Relaxed structures: Fm-3m LiF(100) on P-3m1 CaMg2As2(10-11)

9 cells of LiF(100) on 2 of CaMg2As2(10-11), with [011] along [2-1-1-3]; the film is strained by +2.3% and −3.8% in the plane and +0.9% along its normal. The learned potential PET-MAD placed the film on the substrate, for up to three pairs of terminations. DFT then relaxed up to 6 Å on each side of the interface, with the rest of the substrate held and the rest of the film rigid, and the same atoms of each slab alone.

The interface (24 As, 12 Ca, 81 F, 81 Li and 24 Mg atoms), relaxed in r2SCAN+rVV10:
222
Lattice="2.1677 8.031 0 -8.6709 0 0 0 0 50.4" pbc="T T F"
Mg -6.505 3.81 6.906
Mg -2.169 3.81 6.906
As -4.336 5.143 7.339
As -0.001 5.143 7.339
Ca -6.504 7.335 7.705
Ca -2.168 7.335 7.705
As -6.505 1.392 7.884
As -2.17 1.392 7.884
Mg -4.337 2.651 8.701
Mg -0.001 2.651 8.701
Mg -4.336 5.541 9.958
Mg -0.001 5.541 9.958
As -6.505 6.877 10.683
As -2.169 6.877 10.683
Ca -6.503 1.017 10.966
Ca -2.168 1.017 10.966
As -4.336 3.16 11.28
As -0.001 3.16 11.28
Mg -6.503 4.477 11.966
Mg -2.168 4.477 11.966
Mg -6.503 7.329 13.289
Mg -2.168 7.329 13.289
As -6.503 0.606 14.013
As -2.168 0.606 14.013
Ca -4.335 2.765 14.287
Ca 0 2.765 14.287
As -6.503 4.924 14.561
As -2.168 4.924 14.561
Mg -4.335 6.232 15.285
Mg 0 6.232 15.285
Mg -6.503 1.053 16.608
Mg -2.168 1.053 16.608
As -4.335 2.362 17.332
As 0 2.362 17.332
Ca -6.503 4.52 17.606
Ca -2.168 4.52 17.606
As -4.335 6.679 17.88
As 0 6.679 17.88
Mg -6.503 7.988 18.604
Mg -2.168 7.988 18.604
Mg -4.335 2.808 19.927
Mg 0 2.808 19.927
As -6.508 4.129 20.633
As -2.168 4.137 20.652
Ca -4.342 6.274 20.933
Ca 0.001 6.272 20.938
As -4.324 0.408 21.175
As -0.01 0.401 21.207
Mg -6.51 1.723 21.899
Mg -2.158 1.75 21.929
Mg -6.514 4.632 23.218
Mg -2.166 4.619 23.266
As -4.35 5.954 24.024
As -0.006 5.863 24.146
Ca -2.152 8.02 24.067
Ca 2.128 8.003 24.261
As -6.442 2.117 24.474
As -2.212 2.17 24.535
Mg 0.063 3.362 25.091
Mg -4.381 3.59 25.107
F 2.092 7.956 26.735
F -4.679 4.187 27.038
Li -6.985 0.706 27.107
F 0.365 2.874 27.088
Li -5.663 6.159 27.054
Li 0.319 7.015 27.117
Li -1.261 1.793 27.229
Li -6.456 3.456 27.401
Li -3.028 5.295 27.43
F 1.348 5.324 27.477
F -1.375 6.208 27.542
F -4.007 7.02 27.482
F -2.802 0.765 27.557
F -5.43 1.645 27.582
Li -3.711 2.471 27.632
F -2.135 3.56 27.594
Li -0.465 4.548 27.625
Li -2.31 7.926 27.656
F -7.202 0.829 29.439
F -1.091 1.706 29.448
F -6.433 3.497 29.405
Li 1.311 5.333 29.418
Li -4.054 7.062 29.446
Li -2.754 0.773 29.491
Li -5.5 1.699 29.488
F -3.795 2.616 29.532
Li 0.548 2.602 29.516
Li -2.096 3.508 29.5
F -0.383 4.401 29.516
F -3.089 5.283 29.49
F -5.693 6.173 29.5
Li -1.359 6.201 29.505
F 0.36 7.074 29.512
Li -4.759 4.402 29.573
F -2.336 7.947 29.552
Li 2.01 7.959 29.553
Li -7.148 0.818 31.514
F -2.805 0.825 31.51
F -5.482 1.725 31.502
Li -1.13 1.724 31.513
Li -3.778 2.596 31.503
F 0.56 2.61 31.5
Li -6.439 3.51 31.517
F -2.088 3.5 31.504
F -4.751 4.391 31.513
Li -0.402 4.405 31.502
Li -3.06 5.297 31.504
F 1.29 5.281 31.515
Li -5.709 6.184 31.519
F -1.368 6.175 31.511
F -4.028 7.077 31.517
Li 0.324 7.061 31.514
Li -2.336 7.963 31.506
F 2.006 7.969 31.522
F -7.152 0.828 33.517
Li -2.816 0.828 33.517
Li -5.466 1.72 33.517
F -1.13 1.72 33.517
F -3.78 2.612 33.517
Li 0.556 2.612 33.517
F -6.429 3.505 33.517
Li -2.094 3.505 33.517
Li -4.743 4.397 33.517
F -0.408 4.397 33.517
F -3.057 5.289 33.517
Li 1.278 5.289 33.517
F -5.707 6.182 33.517
Li -1.371 6.182 33.517
Li -4.021 7.074 33.517
F 0.315 7.074 33.517
F -2.335 7.966 33.517
Li 2.001 7.966 33.517
Li -7.152 0.828 35.518
F -2.816 0.828 35.518
F -5.466 1.72 35.518
Li -1.13 1.72 35.518
Li -3.78 2.612 35.518
F 0.556 2.612 35.518
Li -6.429 3.505 35.518
F -2.094 3.505 35.518
F -4.743 4.397 35.518
Li -0.408 4.397 35.518
Li -3.057 5.289 35.518
F 1.278 5.289 35.518
Li -5.707 6.182 35.518
F -1.371 6.182 35.518
F -4.021 7.074 35.518
Li 0.315 7.074 35.518
Li -2.335 7.966 35.518
F 2.001 7.966 35.518
F -7.152 0.828 37.519
Li -2.816 0.828 37.519
Li -5.466 1.72 37.519
F -1.13 1.72 37.519
F -3.78 2.612 37.519
Li 0.556 2.612 37.519
F -6.429 3.505 37.519
Li -2.094 3.505 37.519
Li -4.743 4.397 37.519
F -0.408 4.397 37.519
F -3.057 5.289 37.519
Li 1.278 5.289 37.519
F -5.707 6.182 37.519
Li -1.371 6.182 37.519
Li -4.021 7.074 37.519
F 0.315 7.074 37.519
F -2.335 7.966 37.519
Li 2.001 7.966 37.519
Li -7.152 0.828 39.52
F -2.816 0.828 39.52
F -5.466 1.72 39.52
Li -1.13 1.72 39.52
Li -3.78 2.612 39.52
F 0.556 2.612 39.52
Li -6.429 3.505 39.52
F -2.094 3.505 39.52
F -4.743 4.397 39.52
Li -0.408 4.397 39.52
Li -3.057 5.289 39.52
F 1.278 5.289 39.52
Li -5.707 6.182 39.52
F -1.371 6.182 39.52
F -4.021 7.074 39.52
Li 0.315 7.074 39.52
Li -2.335 7.966 39.52
F 2.001 7.966 39.52
F -7.149 0.827 41.524
Li -2.814 0.829 41.532
Li -5.464 1.721 41.532
F -1.128 1.72 41.524
F -3.777 2.612 41.524
Li 0.557 2.613 41.532
F -6.426 3.504 41.524
Li -2.092 3.506 41.532
Li -4.741 4.398 41.532
F -0.405 4.397 41.524
F -3.054 5.289 41.524
Li 1.28 5.29 41.532
F -5.704 6.181 41.524
Li -1.369 6.183 41.532
Li -4.019 7.075 41.532
F 0.318 7.074 41.524
F -2.332 7.966 41.524
Li 2.003 7.967 41.532
Li -7.15 0.827 43.48
Li -1.129 1.72 43.48
Li -3.778 2.612 43.48
Li -6.428 3.504 43.48
Li -0.406 4.397 43.48
Li -3.056 5.289 43.48
Li -5.705 6.181 43.48
Li 0.316 7.074 43.48
Li -2.333 7.966 43.48
F -2.812 0.828 43.562
F -5.461 1.72 43.562
F 0.56 2.612 43.562
F -2.089 3.505 43.562
F -4.739 4.397 43.562
F 1.283 5.289 43.562
F -1.367 6.182 43.562
F -4.016 7.074 43.562
F 2.005 7.966 43.562

The strained slab of Fm-3m LiF(100) alone (81 F and 81 Li atoms), relaxed in r2SCAN+rVV10:
162
Lattice="2.1677 8.031 0 -8.6709 0 0 0 0 30.24" pbc="T T F"
Li -7.154 0.838 7.149
F -2.818 0.838 7.089
F -5.468 1.73 7.089
Li -1.132 1.729 7.149
Li -3.783 2.623 7.149
F 0.554 2.622 7.089
Li -6.432 3.515 7.149
F -2.096 3.516 7.089
F -4.745 4.407 7.09
Li -0.411 4.409 7.148
Li -3.059 5.299 7.149
F 1.276 5.3 7.089
Li -5.709 6.191 7.149
F -1.373 6.192 7.089
F -4.022 7.084 7.089
Li 0.313 7.085 7.15
Li -2.337 7.977 7.149
F 1.999 7.977 7.089
F -7.154 0.838 9.115
Li -2.82 0.839 9.103
Li -5.469 1.73 9.104
F -1.133 1.731 9.115
F -3.782 2.623 9.115
Li 0.552 2.624 9.101
F -6.432 3.515 9.115
Li -2.097 3.517 9.103
Li -4.746 4.408 9.103
F -0.41 4.408 9.115
F -3.059 5.3 9.115
Li 1.275 5.3 9.103
F -5.709 6.192 9.115
Li -1.374 6.191 9.104
Li -4.024 7.086 9.101
F 0.313 7.084 9.115
F -2.337 7.977 9.115
Li 1.998 7.978 9.105
Li -7.157 0.839 11.116
F -2.82 0.839 11.117
F -5.469 1.731 11.117
Li -1.135 1.732 11.118
Li -3.784 2.624 11.117
F 0.552 2.623 11.117
Li -6.434 3.516 11.116
F -2.097 3.516 11.117
F -4.747 4.408 11.117
Li -0.412 4.409 11.117
Li -3.062 5.302 11.117
F 1.275 5.3 11.117
Li -5.711 6.192 11.116
F -1.374 6.193 11.117
F -4.024 7.085 11.117
Li 0.311 7.085 11.117
Li -2.34 7.979 11.117
F 1.997 7.977 11.117
F -7.157 0.84 13.121
Li -2.821 0.84 13.121
Li -5.471 1.732 13.121
F -1.135 1.732 13.121
F -3.784 2.624 13.121
Li 0.551 2.624 13.121
F -6.434 3.517 13.121
Li -2.099 3.517 13.121
Li -4.748 4.409 13.121
F -0.412 4.409 13.121
F -3.062 5.301 13.121
Li 1.274 5.301 13.121
F -5.711 6.194 13.121
Li -1.376 6.194 13.121
Li -4.025 7.086 13.121
F 0.31 7.086 13.121
F -2.339 7.978 13.121
Li 1.996 7.978 13.121
Li -7.157 0.84 15.122
F -2.821 0.84 15.122
F -5.471 1.732 15.122
Li -1.135 1.732 15.122
Li -3.784 2.624 15.122
F 0.551 2.624 15.122
Li -6.434 3.517 15.122
F -2.099 3.517 15.122
F -4.748 4.409 15.122
Li -0.412 4.409 15.122
Li -3.062 5.301 15.122
F 1.274 5.301 15.122
Li -5.711 6.194 15.122
F -1.376 6.194 15.122
F -4.025 7.086 15.122
Li 0.31 7.086 15.122
Li -2.339 7.978 15.122
F 1.996 7.978 15.122
F -7.157 0.84 17.123
Li -2.821 0.84 17.123
Li -5.471 1.732 17.123
F -1.135 1.732 17.123
F -3.784 2.624 17.123
Li 0.551 2.624 17.123
F -6.434 3.517 17.123
Li -2.099 3.517 17.123
Li -4.748 4.409 17.123
F -0.412 4.409 17.123
F -3.062 5.301 17.123
Li 1.274 5.301 17.123
F -5.711 6.194 17.123
Li -1.376 6.194 17.123
Li -4.025 7.086 17.123
F 0.31 7.086 17.123
F -2.339 7.978 17.123
Li 1.996 7.978 17.123
Li -7.157 0.84 19.124
F -2.821 0.84 19.124
F -5.471 1.732 19.124
Li -1.135 1.732 19.124
Li -3.784 2.624 19.124
F 0.551 2.624 19.124
Li -6.434 3.517 19.124
F -2.099 3.517 19.124
F -4.748 4.409 19.124
Li -0.412 4.409 19.124
Li -3.062 5.301 19.124
F 1.274 5.301 19.124
Li -5.711 6.194 19.124
F -1.376 6.194 19.124
F -4.025 7.086 19.124
Li 0.31 7.086 19.124
Li -2.339 7.978 19.124
F 1.996 7.978 19.124
F -7.154 0.839 21.128
Li -2.819 0.84 21.136
Li -5.469 1.733 21.136
F -1.132 1.732 21.128
F -3.782 2.624 21.128
Li 0.553 2.625 21.136
F -6.431 3.516 21.128
Li -2.097 3.517 21.136
Li -4.746 4.41 21.136
F -0.41 4.409 21.128
F -3.059 5.301 21.128
Li 1.275 5.302 21.136
F -5.709 6.193 21.128
Li -1.374 6.194 21.136
Li -4.024 7.087 21.136
F 0.313 7.086 21.128
F -2.337 7.978 21.128
Li 1.998 7.979 21.136
Li -7.155 0.839 23.084
Li -1.134 1.732 23.084
Li -3.783 2.624 23.084
Li -6.432 3.516 23.084
Li -0.411 4.409 23.084
Li -3.06 5.301 23.084
Li -5.71 6.193 23.084
Li 0.312 7.086 23.084
Li -2.338 7.978 23.084
F -2.817 0.84 23.166
F -5.466 1.732 23.166
F 0.555 2.624 23.166
F -2.094 3.517 23.166
F -4.744 4.409 23.166
F 1.278 5.301 23.166
F -1.372 6.194 23.166
F -4.021 7.086 23.166
F 2 7.978 23.166
